Relaxed structures: R-3 ZnSnF6(01-12) on F-43m SiC(110)

3 cells of ZnSnF6(01-12) on 6 of SiC(110), with [01-1-1] along [1-1-2]; the film is strained by +0.5% and −2.9% in the plane and +0.8% along its normal. The learned potential PET-MAD placed the film on the substrate, for up to three pairs of terminations. DFT then relaxed up to 6 Å on each side of the interface, with the rest of the substrate held and the rest of the film rigid, and the same atoms of each slab alone.

The strained slab of R-3 ZnSnF6(01-12) alone (90 F, 15 Sn and 15 Zn atoms), relaxed in r2SCAN+rVV10:
120
Lattice="3.0762 4.3503 0 -12.3046 8.7007 0 0 0 32" pbc="T T F"
F 1.321 3.071 6.74
F -2.781 5.971 6.74
F -6.882 8.871 6.74
F -1.279 3.933 8.041
F -0.306 6.524 7.98
F -5.381 6.834 8.04
F -4.407 9.425 7.98
F -9.482 9.734 8.04
F -8.508 12.324 7.98
Sn -2.057 5.714 8.471
Sn -6.158 8.614 8.471
Sn -10.26 11.514 8.471
Zn -1.567 2.139 8.728
Zn -5.669 5.039 8.728
Zn -9.77 7.939 8.728
F 0.362 1.937 9.093
F 1.342 4.582 9.072
F -3.74 4.837 9.094
F -2.759 7.483 9.072
F -7.841 7.737 9.093
F -6.86 10.383 9.072
F -1.385 5.521 10.338
F -5.486 8.421 10.337
F -9.588 11.32 10.338
F -2.066 2.751 10.536
F -6.167 5.651 10.536
F -10.269 8.552 10.536
F -0.531 0.766 11.747
F 0.376 3.369 11.739
F -4.633 3.667 11.746
F -3.726 6.269 11.739
F -8.735 6.567 11.746
F -7.827 9.169 11.738
Sn -1.285 2.492 12.324
Sn -5.387 5.392 12.324
Zn -1.794 6.106 12.253
Sn -9.489 8.293 12.324
Zn -5.895 9.007 12.253
Zn -9.997 11.907 12.253
F -2.055 4.224 12.853
F 0.115 5.968 12.86
F -6.157 7.124 12.853
F -3.987 8.868 12.86
F -10.259 10.025 12.853
F -8.088 11.768 12.86
F -0.568 2.266 14.13
F -4.67 5.166 14.13
F -8.771 8.066 14.13
F 1.846 3.815 14.182
F -2.255 6.715 14.182
F -6.357 9.616 14.182
F -2.939 3.014 15.451
F -0.763 4.756 15.46
F -7.041 5.915 15.451
F -4.865 7.657 15.46
F -11.143 8.815 15.451
F -8.967 10.557 15.46
Zn -1.027 2.861 16.012
Zn -5.128 5.762 16.012
Sn -1.538 6.485 16.012
Zn -9.23 8.662 16.012
Sn -5.64 9.386 16.012
Sn -9.741 12.286 16.012
F -1.283 0.966 16.563
F 0.887 2.71 16.571
F -5.385 3.867 16.563
F -3.214 5.61 16.571
F -9.486 6.767 16.563
F -7.316 8.511 16.571
F -0.821 6.259 17.84
F -4.922 9.159 17.84
F -9.024 12.059 17.84
F -1.483 3.457 17.893
F -5.584 6.358 17.893
F -9.686 9.258 17.893
F 0.009 1.499 19.17
F 0.909 4.107 19.161
F -4.093 4.399 19.17
F -3.192 7.007 19.161
F -8.194 7.299 19.17
F -7.294 9.907 19.161
Sn -0.765 3.228 19.722
Sn -4.867 6.128 19.722
Zn -1.28 6.854 19.722
Sn -8.969 9.028 19.722
Zn -5.381 9.754 19.722
Zn -9.483 12.655 19.722
F -2.435 2.349 20.288
F -1.524 4.961 20.281
F -6.536 5.249 20.288
F -5.625 7.861 20.281
F -10.638 8.149 20.288
F -9.727 10.761 20.281
F 0.019 2.966 21.508
F -4.082 5.866 21.508
F -8.184 8.767 21.508
F 2.42 4.543 21.669
F -1.682 7.443 21.669
F -5.783 10.343 21.669
F -2.408 3.776 22.918
F -0.31 5.47 22.937
F -6.51 6.676 22.918
F -4.412 8.37 22.937
F -10.611 9.577 22.918
F -8.514 11.27 22.937
Zn -0.493 3.575 23.327
Zn -4.594 6.476 23.327
Zn -8.696 9.376 23.327
Sn -1.019 7.243 23.539
Sn -5.121 10.144 23.539
Sn -9.222 13.044 23.539
F -0.768 1.774 23.998
F 1.333 3.532 24.045
F -4.87 4.674 23.998
F -2.768 6.432 24.045
F -8.971 7.575 23.998
F -6.87 9.332 24.045
F -3.36 2.632 25.272
F -7.462 5.532 25.272
F -11.563 8.432 25.272
